Relaxed structures from a DFT study of NH3 adsorbed on Ni-terminated δ-Ni2Si(100) (axes b < a < c)

They can include metastable forms and reference structures, such as a clean host or a free molecule. Learned potentials proposed many of the starting structures, and made any amorphous part.

A slab (H3NNi48Si24), relaxed in rev-vdW-DF2 with the first 32 atoms held:
76
Lattice="10.2355 0 0 -0.551 10.2207 0 0 0 22.5" pbc="T T F"
Ni 0.311 1.679 6
Ni 7.85 4.234 6
Ni 5.154 6.789 6
Ni 2.457 9.344 6
Ni 4.737 0.949 6.646
Ni 2.041 3.504 6.646
Ni 9.58 6.059 6.646
Ni 6.883 8.614 6.646
Si 9.008 0.055 6.872
Si 6.311 2.61 6.872
Si 3.615 5.165 6.872
Si 0.918 7.72 6.872
Si 2.542 1.332 7.232
Si -0.155 3.887 7.232
Si 7.384 6.443 7.232
Si 4.687 8.998 7.232
Ni 8.507 2.226 7.459
Ni 5.81 4.782 7.459
Ni 3.114 7.337 7.459
Ni 0.417 9.892 7.459
Ni 6.777 0.401 8.104
Ni 4.081 2.956 8.104
Ni 1.384 5.511 8.104
Ni 8.923 8.067 8.104
Ni 0.762 2.154 8.508
Ni 8.3 4.709 8.508
Ni 5.604 7.264 8.508
Ni 2.907 9.819 8.508
Ni 9.268 0.329 9.154
Ni 6.571 2.884 9.154
Ni 3.874 5.439 9.154
Ni 1.178 7.994 9.154
Si 5.001 1.219 9.329
Si 2.296 3.782 9.329
Si 9.837 6.335 9.348
Si 7.144 8.886 9.348
Si 8.734 2.465 9.787
Si 6.03 5.013 9.791
Si 3.34 7.576 9.787
Si 0.642 10.129 9.791
Ni 2.776 1.58 9.907
Ni 0.076 4.136 9.926
Ni 7.615 6.686 9.93
Ni 4.923 9.242 9.926
Ni 7.202 0.837 10.53
Ni 1.796 5.959 10.53
Ni 9.341 8.508 10.538
Ni 4.482 3.379 10.593
Ni 0.346 1.719 11.046
Ni 7.892 4.273 11.039
Ni 5.191 6.834 11.038
Ni 2.495 9.38 11.047
Ni 4.712 0.927 11.554
Ni 2.02 3.477 11.554
Ni 9.557 6.037 11.579
Ni 6.862 8.59 11.579
Si 2.529 1.319 12.218
Ni 8.474 2.196 12.219
Si 6.236 2.541 12.237
Ni 5.793 4.764 12.205
Si 3.549 5.085 12.237
Ni 3.085 7.302 12.22
Ni 0.39 9.864 12.22
Si -0.171 3.866 12.256
Si 7.37 6.428 12.265
Si 0.848 7.648 12.291
Si 4.666 8.98 12.255
Si 8.388 10.202 12.292
Ni 6.732 0.365 12.883
Ni 1.351 5.465 12.883
Ni 8.886 8.027 12.906
Ni 4.048 2.92 12.991
N 3.989 2.866 14.992
H 4.23 1.934 15.34
H 3.053 3.099 15.336
H 4.65 3.534 15.398
